Relaxed structures from a DFT study of N on O's site in a stack of amorphous SiO2 between Ru(0001) electrodes with 1.1 more O per nm²

They can include metastable forms and reference structures, such as a clean host or a free molecule. Learned potentials proposed many of the starting structures, and made any amorphous part.

A periodic cell (NO73Ru75Si36), relaxed in r2SCAN:
185
Lattice="9.7515 0 0 0.3751 9.7442 0 0.5397 -0.2174 29.5115" pbc="T T T"
Ru 9.488 0.48 0.05
Ru 2.315 1.18 0.001
Ru 7.604 2.5 0.028
Ru 3.117 3.811 0.015
Ru 5.746 4.433 0.038
Ru 1.283 5.739 0.046
Ru 3.813 6.33 0.02
Ru 4.621 8.91 0.05
Ru 6.496 6.993 0.052
Ru 9.126 7.678 0.059
Ru 1.987 8.361 0.091
Ru 7.246 9.594 0.067
Ru 1.982 2.7 2.042
Ru 1.229 0.11 2.099
Ru 3.854 0.749 2.059
Ru 6.477 1.402 2.051
Ru 9.115 2.038 2.084
Ru 4.605 3.335 2.055
Ru 7.231 3.993 2.076
Ru 9.856 4.633 2.084
Ru 2.738 5.282 2.108
Ru 5.366 5.94 2.074
Ru 7.977 6.591 2.088
Ru 0.825 7.218 2.125
Ru 3.499 7.878 2.113
Ru 6.123 8.533 2.104
Ru 8.746 9.186 2.099
Ru 9.49 0.538 4.231
Ru 2.38 1.19 4.226
Ru 4.996 1.829 4.219
Ru 7.613 2.471 4.233
Ru 0.497 3.124 4.231
Ru 3.122 3.767 4.23
Ru 5.74 4.421 4.234
Ru 8.374 5.073 4.227
Ru 1.241 5.716 4.231
Ru 3.879 6.372 4.236
Ru 6.491 7.017 4.248
Ru 1.991 8.321 4.233
Ru 4.622 8.982 4.229
Ru 7.24 9.628 4.241
Ru 9.122 7.674 4.251
Ru 1.245 0.091 6.371
Ru 3.869 0.744 6.386
Ru 6.486 1.391 6.404
Ru 9.122 2.044 6.377
Ru 1.989 2.691 6.382
Ru 4.619 3.339 6.403
Ru 7.242 3.986 6.372
Ru 9.875 4.635 6.372
Ru 2.744 5.289 6.395
Ru 5.354 5.932 6.382
Ru 8.007 6.571 6.365
Ru 0.884 7.238 6.371
Ru 3.491 7.891 6.383
Ru 6.104 8.541 6.382
Ru 8.753 9.191 6.374
Ru 9.509 0.56 8.423
Ru 2.366 1.185 8.442
Ru 4.988 1.835 8.437
Ru 7.611 2.443 8.429
Ru 0.517 3.122 8.43
Ru 3.094 3.775 8.437
Ru 8.332 5.037 8.432
Ru 1.282 5.726 8.438
Ru 3.843 6.377 8.434
Ru 6.526 7.066 8.418
Ru 9.095 7.697 8.425
Ru 2.003 8.329 8.437
Ru 4.578 8.98 8.441
Ru 7.259 9.628 8.447
Ru 5.755 4.404 8.456
O 7.821 7.785 10.072
O 7.619 5.175 10.291
Si 7.897 6.526 11.173
O 9.373 6.458 11.825
O 6.714 6.765 12.21
O 2.528 0.613 12.485
O 5.268 8.932 12.511
O 1.316 8.242 12.731
O 4.303 6.395 13.122
Si 0.632 6.809 13.054
Si 5.557 7.423 13.123
O 1.785 5.674 13.18
Si 3.921 0.226 13.311
Si 2.048 9.409 13.561
O 4.577 1.546 13.955
Si 3.197 5.578 14.012
O 3.687 4.054 14.249
O 3.445 8.998 14.347
O 9.538 7.036 14.408
O 0.708 0.4 14.596
O 7.997 4.834 14.572
O 6.115 7.658 14.594
O 9.987 2.916 14.677
Si 3.981 2.649 15.043
Si 8.743 6.062 15.418
O 2.919 6.324 15.417
Si 0.969 1.728 15.522
Si 8.869 3.758 15.49
O 2.57 2.056 15.6
O 5.119 2.846 16.172
O 9.672 5.02 16.248
Si 6.309 7.509 16.188
O 7.996 2.811 16.421
O 7.777 6.878 16.393
O 5.149 6.535 16.782
Si 3.526 6.756 16.845
O 6.334 8.976 16.827
O 10.032 1.577 16.966
O 3.35 8.32 17.231
Si 5.662 2.722 17.727
Si 8.668 2.086 17.902
O 2.737 5.919 18.001
N 6.841 1.48 18.139
Si 6.134 -0.059 18.288
O 6.241 4.081 18.406
O 4.197 2.592 18.47
O 8.81 3.611 18.599
Si 3.644 8.837 18.752
O 4.611 -0.029 18.886
O 1.985 -0.052 19.144
Si 7.583 4.406 19.248
O 9.408 1.306 19.274
O 7.587 6.021 19.251
O 7.301 8.67 19.253
Si 2.959 6.108 19.614
O 3.849 7.486 19.689
Si 1.112 1.066 19.919
Si 3.582 3.069 19.871
O 2.115 2.383 20.093
O 3.535 4.682 20.078
Si 7.727 7.385 20.075
O 9.285 7.586 20.381
O 1.758 6.389 20.664
O 7.63 3.955 20.834
O 4.717 2.685 21.002
O 0.904 0.382 21.395
Si 10.189 6.824 21.458
O 6.918 7.24 21.505
Si 8.514 4.19 22.144
O 9.473 5.491 22.059
Si 4.65 2.28 22.528
O 3.577 1.075 22.573
O 9.413 2.912 22.643
O 10.314 7.897 22.68
Si 1.331 9.333 22.773
Si 6.765 7.891 22.962
O 7.794 9.171 23.068
O 5.98 1.654 23.215
O 5.285 8.519 23.187
O 7.438 4.373 23.346
O 2.735 8.73 23.336
O 4.179 3.533 23.461
Si 4.088 9.529 23.518
O 0.589 0.733 23.904
Si 6.977 0.668 24.009
Si 9.537 2.132 24.057
O 6.985 6.802 24.165
O 8.095 1.642 24.615
Si 7.115 5.253 24.634
Si 4.266 4.141 24.94
O 3.855 0.451 25.017
O 3.286 5.4 25.143
O 10.106 3.156 25.215
O 6.353 -0.145 25.271
O 5.753 4.657 25.305
O 8.258 5.047 25.773
O 3.727 2.983 26
Si 9.64 4.342 26.24
Si 3.884 1.421 26.283
O 0.971 5.562 26.305
Si 2.511 6.034 26.404
O 2.741 7.662 26.367
Si 6.396 9.535 26.82
O 5.323 1.281 27.131
O 2.788 0.622 27.243
O 5.104 8.552 27.264
Si 3.395 8.673 27.474
O 7.72 9.168 27.612
O 9.479 3.722 27.765
O 3.103 5.453 27.834
Ru 5.498 1.631 29.484
Ru 0.97 2.938 29.506
Ru 8.906 4.828 29.507

A periodic cell (NO73Ru75Si36, net moment 0.5 μB), relaxed in r2SCAN:
185
Lattice="9.7515 0 0 0.3751 9.7442 0 0.5397 -0.2174 29.5115" pbc="T T T"
Ru 9.446 0.492 0.035
Ru 7.559 2.509 0.017
Ru 3.077 3.821 0
Ru 5.704 4.446 0.022
Ru 1.241 5.751 0.025
Ru 3.776 6.339 0
Ru 6.456 7.004 0.036
Ru 9.083 7.689 0.043
Ru 4.579 8.922 0.033
Ru 1.943 8.369 0.073
Ru 7.205 9.606 0.052
Ru 3.811 0.759 2.044
Ru 6.436 1.414 2.037
Ru 1.941 2.711 2.028
Ru 4.563 3.349 2.04
Ru 1.186 0.122 2.082
Ru 9.074 2.051 2.068
Ru 7.189 4.006 2.061
Ru 9.817 4.646 2.067
Ru 2.696 5.295 2.091
Ru 5.324 5.952 2.057
Ru 7.934 6.604 2.071
Ru 0.782 7.23 2.107
Ru 3.458 7.89 2.096
Ru 6.08 8.545 2.088
Ru 8.705 9.197 2.084
Ru 9.447 0.553 4.214
Ru 2.337 1.203 4.207
Ru 4.955 1.84 4.2
Ru 7.572 2.487 4.216
Ru 0.453 3.14 4.219
Ru 3.078 3.782 4.212
Ru 5.7 4.436 4.215
Ru 8.332 5.086 4.211
Ru 1.199 5.728 4.216
Ru 3.836 6.385 4.217
Ru 6.45 7.03 4.231
Ru 9.08 7.685 4.234
Ru 1.948 8.334 4.214
Ru 4.58 8.995 4.212
Ru 7.198 9.643 4.222
Ru 0.844 7.253 6.349
Ru 1.202 0.106 6.351
Ru 3.826 0.757 6.36
Ru 6.446 1.408 6.385
Ru 9.078 2.058 6.358
Ru 1.946 2.706 6.359
Ru 4.577 3.351 6.372
Ru 7.198 4.005 6.358
Ru 9.822 4.653 6.363
Ru 2.701 5.305 6.375
Ru 5.314 5.948 6.362
Ru 7.957 6.583 6.351
Ru 3.448 7.907 6.36
Ru 6.064 8.553 6.359
Ru 8.71 9.209 6.351
Ru 9.469 0.573 8.404
Ru 2.328 1.201 8.418
Ru 4.945 1.855 8.415
Ru 7.566 2.468 8.412
Ru 0.48 3.13 8.414
Ru 3.065 3.79 8.415
Ru 5.674 4.409 8.418
Ru 8.309 5.059 8.436
Ru 1.247 5.738 8.417
Ru 3.813 6.394 8.416
Ru 6.485 7.084 8.412
Ru 9.056 7.722 8.392
Ru 1.964 8.349 8.416
Ru 4.537 8.986 8.419
Ru 7.216 9.65 8.422
O 7.792 7.803 10.056
O 8.069 5.183 10.389
Si 8.068 6.601 11.167
O 9.529 6.833 11.849
O 6.834 6.677 12.198
O 5.507 8.927 12.607
O 2.701 0.571 12.82
O 4.295 6.523 12.993
O 1.822 5.637 13.126
Si 5.684 7.361 13.095
Si 0.709 6.835 13.174
O 1.52 8.225 13.302
Si 4.204 0.229 13.44
O 4.957 1.594 13.875
Si 3.289 5.579 13.863
O 3.999 4.122 13.984
Si 2.378 9.371 14.009
O 9.435 6.808 14.424
O 6.192 7.328 14.608
O 3.88 9.025 14.618
O 0.469 2.775 14.709
O 8.014 4.482 14.706
Si 4.379 2.792 14.852
O 1.162 0.369 15.167
O 2.955 6.153 15.344
O 3.002 2.221 15.447
Si 9.073 3.546 15.538
Si 8.705 5.824 15.454
Si 1.463 1.891 15.662
O 5.399 3.068 16.067
O 9.78 4.881 16.237
Si 6.273 7.245 16.212
O 7.724 6.572 16.47
O 8.5 2.525 16.677
O 5.082 6.327 16.827
Si 3.46 6.524 16.825
O 6.246 8.719 16.825
O 1.164 2.24 17.221
O 3.151 8.072 17.198
Si 5.658 2.75 17.668
N 6.437 1.325 18.039
Si 9.492 2.501 18.006
O 2.682 5.665 17.975
Si 6.22 9.54 18.231
O 6.525 3.961 18.321
O 4.181 2.858 18.377
O 9.168 3.927 18.721
Si 3.433 8.628 18.7
O 4.308 -0.133 18.771
O 2.134 9.444 19.139
O 9.578 1.436 19.227
Si 7.716 4.42 19.282
O 7.521 6.013 19.35
O 6.982 8.626 19.332
Si 2.806 5.967 19.586
O 3.725 7.319 19.652
Si 3.625 3.046 19.866
Si 1.196 0.952 19.97
O 2.262 2.181 20.08
O 3.37 4.609 20.222
Si 7.559 7.4 20.151
O 9.107 7.701 20.45
O 1.522 6.352 20.481
O 7.697 3.822 20.804
O 4.786 2.658 20.956
O 0.853 0.364 21.429
Si 10.062 6.838 21.413
O 6.798 7.18 21.584
O 9.375 5.501 22.032
Si 8.492 4.151 22.16
O 3.607 1.032 22.498
Si 4.675 2.248 22.493
O 9.423 2.914 22.686
O 10.318 7.85 22.661
Si 1.303 9.291 22.806
Si 6.716 7.851 23.04
O 7.774 9.112 23.102
O 6.006 1.62 23.163
O 7.367 4.35 23.304
O 5.249 8.491 23.254
O 2.723 8.723 23.325
O 4.174 3.485 23.432
Si 4.069 9.532 23.519
O 0.555 0.69 23.921
Si 6.962 0.639 24.015
Si 9.528 2.103 24.092
O 6.952 6.756 24.223
O 8.075 1.622 24.617
Si 7.081 5.191 24.638
Si 4.227 4.113 24.916
O 3.806 0.506 24.978
O 3.278 5.399 25.098
O 10.123 3.101 25.242
O 6.296 -0.137 25.267
O 5.725 4.583 25.299
O 8.251 4.965 25.73
O 3.648 2.988 25.979
Si 9.643 4.312 26.239
O 0.958 5.543 26.247
Si 3.824 1.431 26.28
O 2.716 7.658 26.326
Si 2.497 6.029 26.37
Si 5.971 -0.191 26.823
O 5.268 1.3 27.107
O 2.731 0.613 27.213
O 5.057 8.564 27.238
Si 3.345 8.664 27.461
O 7.685 9.201 27.588
O 9.471 3.719 27.758
O 3.073 5.454 27.8
Ru 2.812 0.974 29.497
Ru 5.457 1.646 29.472
Ru 0.93 2.945 29.495
Ru 8.866 4.843 29.495

A periodic cell (NO73Ru75Si36), relaxed in r2SCAN:
185
Lattice="9.7515 0 0 0.3751 9.7442 0 0.5397 -0.2174 29.5115" pbc="T T T"
Ru 2.333 1.177 0.005
Ru 7.623 2.499 0.029
Ru 3.135 3.807 0.019
Ru 5.764 4.431 0.04
Ru 8.383 5.043 -0.001
Ru 1.301 5.737 0.049
Ru 3.83 6.328 0.022
Ru 9.506 0.477 0.052
Ru 6.515 6.991 0.054
Ru 9.144 7.676 0.062
Ru 2.005 8.358 0.095
Ru 4.638 8.907 0.051
Ru 7.263 9.592 0.066
Ru 2 2.697 2.045
Ru 1.247 0.107 2.102
Ru 3.873 0.746 2.062
Ru 6.496 1.399 2.052
Ru 9.133 2.036 2.087
Ru 4.624 3.333 2.058
Ru 7.25 3.991 2.078
Ru 9.875 4.63 2.087
Ru 2.757 5.28 2.11
Ru 5.384 5.938 2.076
Ru 7.995 6.589 2.091
Ru 0.843 7.217 2.128
Ru 3.518 7.876 2.115
Ru 6.142 8.531 2.106
Ru 8.765 9.184 2.1
Ru 9.509 0.535 4.234
Ru 2.399 1.188 4.229
Ru 5.016 1.826 4.221
Ru 7.632 2.468 4.235
Ru 0.516 3.122 4.233
Ru 3.142 3.765 4.232
Ru 5.759 4.419 4.237
Ru 8.393 5.07 4.23
Ru 1.261 5.714 4.233
Ru 3.898 6.37 4.239
Ru 2.01 8.319 4.235
Ru 4.641 8.98 4.231
Ru 7.259 9.626 4.243
Ru 6.509 7.015 4.25
Ru 9.141 7.673 4.253
Ru 1.265 0.088 6.372
Ru 3.89 0.742 6.39
Ru 6.506 1.389 6.407
Ru 9.141 2.042 6.38
Ru 2.01 2.69 6.384
Ru 4.639 3.336 6.407
Ru 7.263 3.982 6.374
Ru 9.898 4.632 6.372
Ru 2.764 5.286 6.397
Ru 5.374 5.929 6.386
Ru 8.028 6.57 6.365
Ru 0.903 7.235 6.374
Ru 3.511 7.889 6.387
Ru 6.124 8.539 6.387
Ru 8.773 9.188 6.378
Ru 9.53 0.559 8.425
Ru 2.385 1.182 8.445
Ru 5.007 1.833 8.44
Ru 7.633 2.438 8.431
Ru 0.535 3.123 8.432
Ru 3.113 3.772 8.439
Ru 8.353 5.033 8.433
Ru 1.3 5.724 8.44
Ru 3.86 6.374 8.436
Ru 6.543 7.061 8.417
Ru 9.115 7.695 8.429
Ru 2.023 8.326 8.439
Ru 4.598 8.98 8.444
Ru 5.781 4.406 8.461
Ru 7.281 9.624 8.452
O 7.836 7.804 10.072
O 7.574 5.2 10.271
Si 7.878 6.539 11.167
O 9.348 6.443 11.829
O 6.692 6.781 12.198
O 2.498 0.616 12.482
O 5.238 8.938 12.507
O 1.285 8.243 12.726
O 4.285 6.395 13.121
Si 0.609 6.807 13.052
Si 5.534 7.43 13.119
O 1.767 5.676 13.176
Si 3.891 0.23 13.309
Si 2.018 9.41 13.556
O 4.549 1.547 13.954
Si 3.177 5.58 14.011
O 3.663 4.055 14.251
O 3.415 8.998 14.342
O 9.519 7.035 14.408
O 0.681 0.402 14.593
O 7.975 4.836 14.573
O 6.096 7.665 14.589
O 9.965 2.919 14.679
Si 3.958 2.65 15.045
Si 8.721 6.064 15.418
O 2.896 6.327 15.415
Si 0.946 1.728 15.522
Si 8.847 3.76 15.492
O 2.546 2.056 15.601
O 5.098 2.846 16.17
Si 6.287 7.513 16.183
O 9.648 5.022 16.251
O 7.974 2.812 16.423
O 7.755 6.884 16.39
O 5.129 6.535 16.774
Si 3.506 6.757 16.841
O 6.309 8.978 16.826
O 10.009 1.573 16.965
O 3.331 8.321 17.229
Si 5.643 2.724 17.726
Si 8.647 2.084 17.904
O 2.72 5.917 17.997
N 6.821 1.479 18.14
Si 6.111 -0.059 18.288
O 6.224 4.082 18.408
O 4.178 2.596 18.468
O 8.792 3.608 18.601
Si 3.624 8.836 18.751
O 4.589 -0.026 18.886
O 1.963 -0.057 19.143
O 7.277 8.667 19.249
O 9.39 1.304 19.276
Si 7.567 4.406 19.25
O 7.576 6.02 19.252
Si 2.941 6.108 19.61
O 3.833 7.484 19.685
Si 1.094 1.065 19.919
Si 3.564 3.069 19.871
O 2.098 2.38 20.09
O 3.514 4.682 20.08
Si 7.709 7.386 20.075
O 9.265 7.596 20.384
O 1.737 6.392 20.656
O 7.613 3.956 20.836
O 4.699 2.685 21.001
O 0.892 0.383 21.397
Si 10.173 6.829 21.455
O 6.899 7.238 21.505
Si 8.503 4.192 22.143
O 9.456 5.497 22.057
Si 4.641 2.28 22.527
O 3.565 1.078 22.578
O 9.406 2.916 22.639
O 10.307 7.898 22.68
Si 1.322 9.334 22.775
Si 6.754 7.891 22.963
O 7.785 9.169 23.064
O 5.973 1.649 23.205
O 5.275 8.521 23.189
O 2.726 8.733 23.341
O 7.432 4.372 23.351
O 4.18 3.535 23.464
Si 4.079 9.531 23.523
O 0.579 0.736 23.905
Si 6.971 0.668 24.003
Si 9.529 2.136 24.055
O 6.978 6.803 24.165
O 8.086 1.647 24.608
Si 7.112 5.255 24.638
Si 4.265 4.142 24.943
O 3.851 0.451 25.021
O 3.285 5.4 25.143
O 10.099 3.159 25.213
O 6.352 -0.145 25.269
O 5.751 4.657 25.312
O 8.258 5.053 25.774
O 3.727 2.983 26.002
Si 9.639 4.345 26.241
Si 3.887 1.422 26.287
O 0.973 5.563 26.308
Si 2.513 6.037 26.405
O 2.745 7.665 26.367
Si 6.402 9.537 26.819
O 5.329 1.282 27.131
O 2.795 0.621 27.251
O 5.112 8.551 27.266
Si 3.404 8.671 27.477
O 7.727 9.172 27.61
O 9.482 3.722 27.765
O 3.11 5.46 27.834
Ru 5.516 1.629 29.486
Ru 0.988 2.937 29.508

A periodic cell (NO73Ru75Si36), relaxed in r2SCAN:
185
Lattice="9.7515 0 0 0.3751 9.7442 0 0.5397 -0.2174 29.5115" pbc="T T T"
Ru 2.401 1.159 0.019
Ru 7.687 2.482 0.047
Ru 0.513 3.137 0.013
Ru 3.2 3.79 0.034
Ru 8.446 5.026 0.016
Ru 3.894 6.311 0.042
Ru 9.571 0.46 0.07
Ru 5.828 4.413 0.059
Ru 1.365 5.716 0.066
Ru 6.578 6.975 0.074
Ru 9.209 7.66 0.081
Ru 2.068 8.341 0.11
Ru 4.704 8.889 0.071
Ru 7.329 9.573 0.09
Ru 1.312 0.09 2.118
Ru 3.937 0.729 2.078
Ru 6.56 1.383 2.072
Ru 9.197 2.02 2.106
Ru 2.064 2.679 2.059
Ru 4.687 3.314 2.074
Ru 7.314 3.974 2.097
Ru 9.937 4.612 2.104
Ru 2.82 5.261 2.128
Ru 5.448 5.921 2.095
Ru 8.059 6.571 2.111
Ru 0.906 7.199 2.147
Ru 3.581 7.858 2.131
Ru 6.205 8.513 2.126
Ru 8.829 9.168 2.119
Ru 2.462 1.172 4.246
Ru 5.079 1.807 4.239
Ru 1.323 5.696 4.248
Ru 4.703 8.961 4.248
Ru 9.575 0.517 4.251
Ru 7.695 2.449 4.255
Ru 0.578 3.105 4.251
Ru 3.204 3.746 4.251
Ru 5.819 4.4 4.256
Ru 8.454 5.053 4.253
Ru 3.959 6.354 4.258
Ru 6.569 7 4.271
Ru 9.205 7.657 4.27
Ru 2.074 8.303 4.252
Ru 7.323 9.608 4.264
Ru 1.328 0.07 6.388
Ru 3.952 0.724 6.414
Ru 6.566 1.368 6.421
Ru 9.201 2.025 6.401
Ru 2.071 2.672 6.402
Ru 4.699 3.314 6.426
Ru 7.327 3.96 6.398
Ru 9.959 4.612 6.396
Ru 2.823 5.266 6.411
Ru 5.436 5.907 6.406
Ru 8.091 6.555 6.377
Ru 0.964 7.212 6.391
Ru 3.576 7.871 6.405
Ru 6.188 8.527 6.412
Ru 8.832 9.174 6.397
Ru 9.596 0.545 8.439
Ru 6.591 7 8.432
Ru 9.192 7.69 8.447
Ru 2.45 1.157 8.464
Ru 5.068 1.814 8.46
Ru 7.705 2.411 8.453
Ru 0.578 3.119 8.453
Ru 3.174 3.752 8.459
Ru 5.839 4.401 8.48
Ru 8.42 5.017 8.465
Ru 1.35 5.704 8.454
Ru 3.909 6.35 8.452
Ru 2.082 8.304 8.454
Ru 4.66 8.962 8.462
Ru 7.355 9.59 8.491
O 7.265 5.481 10.137
O 7.933 7.991 10.093
Si 7.72 6.714 11.142
O 9.113 6.362 11.871
O 6.527 7.067 12.127
O 2.124 0.708 12.382
O 4.872 9.053 12.44
O 0.891 8.344 12.601
Si 10.179 6.843 13.006
O 1.678 5.826 13.069
O 4.199 6.458 13.132
Si 5.337 7.604 13.076
Si 3.492 0.304 13.248
Si 1.612 9.517 13.439
O 4.122 1.594 13.95
Si 3.036 5.678 13.975
O 3.397 4.125 14.188
O 2.981 9.067 14.249
O 10.01 0.534 14.441
O 7.594 5.099 14.496
O 9.498 6.998 14.451
O 5.895 7.958 14.526
O 9.244 2.941 14.711
Si 3.556 2.723 15.028
Si 0.445 1.834 15.422
Si 8.497 6.166 15.393
O 2.766 6.399 15.4
O 2.027 2.26 15.471
Si 8.166 3.876 15.482
Si 6.142 7.697 16.1
O 4.662 2.869 16.162
O 7.051 3.095 16.268
O 9.113 4.985 16.318
O 7.654 7.186 16.281
O 5.086 6.568 16.621
Si 3.467 6.757 16.808
O 6.091 9.111 16.843
O 9.545 1.52 16.869
O 3.362 8.301 17.298
Si 5.796 2.796 17.46
O 2.736 5.863 17.959
N 6.907 1.423 18.156
Si 8.634 1.84 18.204
Si 6.112 -0.072 18.326
O 6.205 4.091 18.45
O 4.42 2.436 18.451
O 8.723 3.446 18.503
Si 3.717 8.714 18.841
O 7.395 8.576 19.099
O 5.039 9.602 19.091
Si 7.584 4.341 19.229
O 7.75 5.946 19.246
O 2.403 9.5 19.285
O 9.557 1.194 19.405
Si 3.006 5.979 19.574
O 3.942 7.318 19.688
Si 3.772 2.945 19.804
Si 1.282 0.96 20.035
O 3.592 4.554 19.997
Si 7.819 7.349 20.018
O 2.296 2.246 20.065
O 9.361 7.591 20.393
O 1.8 6.279 20.622
O 7.741 3.864 20.804
O 4.842 2.635 21.02
Si 10.262 6.773 21.438
O 6.974 7.255 21.435
O 1.028 0.371 21.523
O 9.519 5.452 22.041
Si 8.592 4.128 22.133
Si 4.72 2.237 22.541
O 3.639 1.033 22.587
O 9.499 2.863 22.665
O 10.432 7.822 22.681
Si 6.844 7.864 22.915
Si 1.417 9.264 22.866
O 7.876 9.14 23.058
O 5.367 8.49 23.173
O 6.034 1.598 23.25
O 7.498 4.312 23.318
O 2.823 8.685 23.436
O 4.244 3.492 23.47
Si 4.179 9.497 23.543
Si 7.05 0.618 24.024
O 0.632 0.661 23.986
Si 9.605 2.083 24.089
O 7.076 6.754 24.095
O 8.15 1.616 24.628
Si 7.196 5.215 24.598
Si 4.347 4.109 24.945
O 3.972 0.426 25.032
O 10.178 3.112 25.239
O 3.362 5.362 25.161
O 5.834 4.639 25.286
O 6.831 9.526 25.288
O 8.344 5.022 25.734
O 3.832 2.953 26.019
Si 9.709 4.315 26.247
Si 3.99 1.391 26.302
O 1.05 5.527 26.32
Si 2.59 5.998 26.423
O 2.824 7.627 26.39
Si 6.489 9.487 26.836
O 5.429 1.24 27.143
O 2.886 0.592 27.254
O 5.189 8.514 27.284
Si 3.481 8.643 27.492
O 7.807 9.117 27.637
O 9.531 3.708 27.775
O 3.183 5.418 27.854
Ru 5.585 1.61 29.503

A periodic cell (NO73Ru75Si36, net moment 0.4 μB), relaxed in r2SCAN:
185
Lattice="9.7515 0 0 0.3751 9.7442 0 0.5397 -0.2174 29.5115" pbc="T T T"
Ru 9.496 0.468 0.037
Ru 7.61 2.485 0.018
Ru 3.128 3.792 0.004
Ru 5.753 4.419 0.027
Ru 1.29 5.724 0.033
Ru 3.822 6.312 0.004
Ru 6.505 6.978 0.039
Ru 9.134 7.664 0.046
Ru 4.63 8.896 0.032
Ru 7.255 9.579 0.045
Ru 1.996 8.346 0.075
Ru 3.862 0.733 2.045
Ru 6.487 1.386 2.037
Ru 1.989 2.685 2.029
Ru 4.614 3.32 2.043
Ru 1.237 0.095 2.085
Ru 9.123 2.024 2.072
Ru 7.24 3.979 2.066
Ru 9.865 4.619 2.073
Ru 2.746 5.268 2.095
Ru 5.374 5.926 2.061
Ru 7.985 6.578 2.077
Ru 0.834 7.205 2.112
Ru 3.508 7.864 2.097
Ru 6.132 8.519 2.089
Ru 8.754 9.172 2.084
Ru 9.499 0.523 4.219
Ru 2.388 1.176 4.212
Ru 5.006 1.814 4.206
Ru 7.622 2.458 4.221
Ru 0.505 3.111 4.221
Ru 3.131 3.753 4.217
Ru 5.75 4.408 4.223
Ru 8.382 5.06 4.218
Ru 1.25 5.701 4.219
Ru 3.888 6.358 4.223
Ru 6.5 7.004 4.236
Ru 9.131 7.66 4.239
Ru 2 8.307 4.219
Ru 4.632 8.968 4.216
Ru 7.25 9.614 4.228
Ru 1.254 0.077 6.356
Ru 3.878 0.73 6.369
Ru 6.496 1.378 6.391
Ru 9.13 2.03 6.365
Ru 1.998 2.678 6.367
Ru 4.628 3.324 6.387
Ru 7.253 3.974 6.364
Ru 9.88 4.622 6.363
Ru 2.752 5.276 6.379
Ru 5.366 5.92 6.372
Ru 8.016 6.557 6.358
Ru 0.892 7.224 6.358
Ru 3.499 7.878 6.367
Ru 6.115 8.527 6.37
Ru 8.762 9.176 6.362
Ru 9.518 0.548 8.41
Ru 2.376 1.172 8.427
Ru 4.995 1.821 8.423
Ru 7.621 2.43 8.417
Ru 0.525 3.107 8.418
Ru 3.104 3.762 8.423
Ru 5.753 4.387 8.439
Ru 8.341 5.025 8.44
Ru 1.292 5.713 8.422
Ru 3.851 6.363 8.42
Ru 6.534 7.054 8.409
Ru 9.107 7.683 8.418
Ru 2.014 8.316 8.423
Ru 4.585 8.964 8.425
Ru 7.269 9.618 8.434
O 7.858 7.789 10.083
O 7.671 5.177 10.326
Si 7.87 6.543 11.187
O 9.285 6.489 11.981
O 6.604 6.811 12.137
O 2.434 0.678 12.486
O 5.167 8.982 12.556
O 1.278 8.285 12.696
Si 0.612 6.872 13.119
Si 5.51 7.463 13.115
O 4.259 6.439 13.239
Si 3.811 0.28 13.329
O 1.752 5.727 13.319
Si 1.942 9.476 13.542
O 4.426 1.613 13.988
Si 3.16 5.66 14.162
O 8.008 5.147 14.392
O 3.314 9.082 14.379
O 0.552 0.466 14.541
O 3.659 4.142 14.472
O 9.661 7.208 14.547
O 6.145 7.7 14.561
O 9.682 2.934 14.659
Si 3.832 2.653 15.132
Si 8.623 3.936 15.332
Si 8.743 6.234 15.427
Si 0.763 1.79 15.469
O 2.344 2.149 15.572
O 2.884 6.444 15.556
O 7.405 3.178 16.025
Si 6.295 7.612 16.154
O 4.951 2.592 16.301
O 9.471 5.028 16.255
O 7.772 7.019 16.421
O 6.288 9.105 16.733
O 5.161 6.652 16.808
O 9.787 1.603 16.901
Si 3.542 6.895 16.959
Si 6.309 2.769 17.162
O 3.411 8.47 17.356
N 7.134 1.414 17.965
Si 6.237 -0.03 18.206
Si 8.828 1.904 18.192
O 2.805 6.088 18.162
O 6.235 3.901 18.346
O 8.762 3.523 18.448
O 3.563 2.932 18.46
O 4.777 0.15 18.895
Si 3.796 9.013 18.852
O 7.358 8.591 19.092
Si 7.558 4.322 19.206
O 7.549 5.935 19.221
O 2.213 0.194 19.316
O 9.587 1.288 19.473
Si 3.055 6.304 19.767
O 3.988 7.665 19.797
Si 3.458 3.283 19.986
Si 7.701 7.333 20.017
Si 1.283 1.149 20.209
O 3.57 4.892 20.334
O 9.241 7.534 20.393
O 2.036 2.564 20.521
O 7.735 3.84 20.759
O 1.825 6.663 20.752
O 4.682 2.734 20.968
O 6.849 7.255 21.417
O 0.94 0.287 21.528
Si 10.177 6.844 21.497
O 9.551 5.419 21.978
Si 8.578 4.128 22.103
O 3.579 0.977 22.473
Si 4.596 2.242 22.475
O 9.441 2.845 22.636
O 10.224 7.863 22.772
Si 6.73 7.878 22.902
Si 1.298 9.261 22.92
O 7.739 9.173 22.997
O 5.943 1.643 23.16
O 5.243 8.46 23.168
O 7.468 4.363 23.253
O 4.076 3.448 23.446
O 2.711 8.678 23.45
Si 4.072 9.495 23.511
O 0.544 0.685 24.008
Si 6.93 0.657 23.968
Si 9.511 2.103 24.085
O 6.999 6.771 24.07
O 8.038 1.646 24.573
Si 7.113 5.225 24.554
Si 4.23 4.109 24.9
O 3.868 0.5 24.956
O 3.275 5.384 25.116
O 6.342 -0.181 25.229
O 10.078 3.142 25.212
O 5.739 4.619 25.179
O 8.239 5.03 25.705
O 3.726 2.984 26.005
Si 9.619 4.349 26.223
Si 3.89 1.417 26.267
O 0.955 5.564 26.254
O 2.741 7.65 26.343
Si 2.5 6.024 26.381
Si 6.4 9.517 26.791
O 5.335 1.267 27.089
O 2.795 0.601 27.204
O 5.106 8.536 27.224
Si 3.4 8.654 27.459
O 7.726 9.163 27.578
O 9.457 3.738 27.739
O 3.084 5.442 27.807
Ru 2.864 0.949 29.497
Ru 5.51 1.618 29.473
Ru 0.981 2.923 29.496
Ru 8.912 4.816 29.498
